Relaxed crystal structures

Pt2In (P63/mmc), relaxed in PBE:
{"group": "P6_3/mmc", "cell": {"a": 4.589, "c": 5.716}, "sites": [["Pt", "2a", 0, 0, 0], ["Pt", "2c", "1/3", "2/3", 0.25], ["In", "2d", "1/3", "2/3", 0.75]]}

HfPtGa (P63/mmc), relaxed in PBE:
{"group": "P6_3/mmc", "cell": {"a": 4.465, "c": 5.979}, "sites": [["Hf", "2a", 0, 0, 0], ["Pt", "2c", "1/3", "2/3", 0.25], ["Ga", "2d", "1/3", "2/3", 0.75]]}

TaIrGa (P63/mmc), relaxed in PBE:
{"group": "P6_3/mmc", "cell": {"a": 4.442, "c": 5.487}, "sites": [["Ta", "2a", 0, 0, 0], ["Ir", "2c", "1/3", "2/3", 0.25], ["Ga", "2d", "1/3", "2/3", 0.75]]}

HfPt2 (P63/mmc), relaxed in PBE:
{"group": "P6_3/mmc", "cell": {"a": 4.649, "c": 5.573}, "sites": [["Pt", "2a", 0, 0, 0], ["Pt", "2c", "1/3", "2/3", 0.25], ["Hf", "2d", "1/3", "2/3", 0.75]]}

HfIrAu (P63/mmc), relaxed in PBE:
{"group": "P6_3/mmc", "cell": {"a": 4.724, "c": 5.539}, "sites": [["Au", "2a", 0, 0, 0], ["Ir", "2c", "1/3", "2/3", 0.25], ["Hf", "2d", "1/3", "2/3", 0.75]]}

LuPt2 (P63/mmc), relaxed in PBE:
{"group": "P6_3/mmc", "cell": {"a": 4.742, "c": 5.684}, "sites": [["Pt", "2a", 0, 0, 0], ["Pt", "2c", "1/3", "2/3", 0.25], ["Lu", "2d", "1/3", "2/3", 0.75]]}

TaPtZn (P63/mmc), relaxed in PBE:
{"group": "P6_3/mmc", "cell": {"a": 4.472, "c": 5.414}, "sites": [["Ta", "2a", 0, 0, 0], ["Pt", "2c", "1/3", "2/3", 0.25], ["Zn", "2d", "1/3", "2/3", 0.75]]}

TaIrZn (P63/mmc), relaxed in PBE:
{"group": "P6_3/mmc", "cell": {"a": 4.42, "c": 5.424}, "sites": [["Ta", "2a", 0, 0, 0], ["Ir", "2c", "1/3", "2/3", 0.25], ["Zn", "2d", "1/3", "2/3", 0.75]]}

HfIrPt (P63/mmc), relaxed in PBE:
{"group": "P6_3/mmc", "cell": {"a": 4.575, "c": 5.596}, "sites": [["Ir", "2a", 0, 0, 0], ["Pt", "2c", "1/3", "2/3", 0.25], ["Hf", "2d", "1/3", "2/3", 0.75]]}

Hf2Re (P63/mmc), relaxed in PBE:
{"group": "P6_3/mmc", "cell": {"a": 4.884, "c": 5.634}, "sites": [["Hf", "2a", 0, 0, 0], ["Hf", "2c", "1/3", "2/3", 0.25], ["Re", "2d", "1/3", "2/3", 0.75]]}
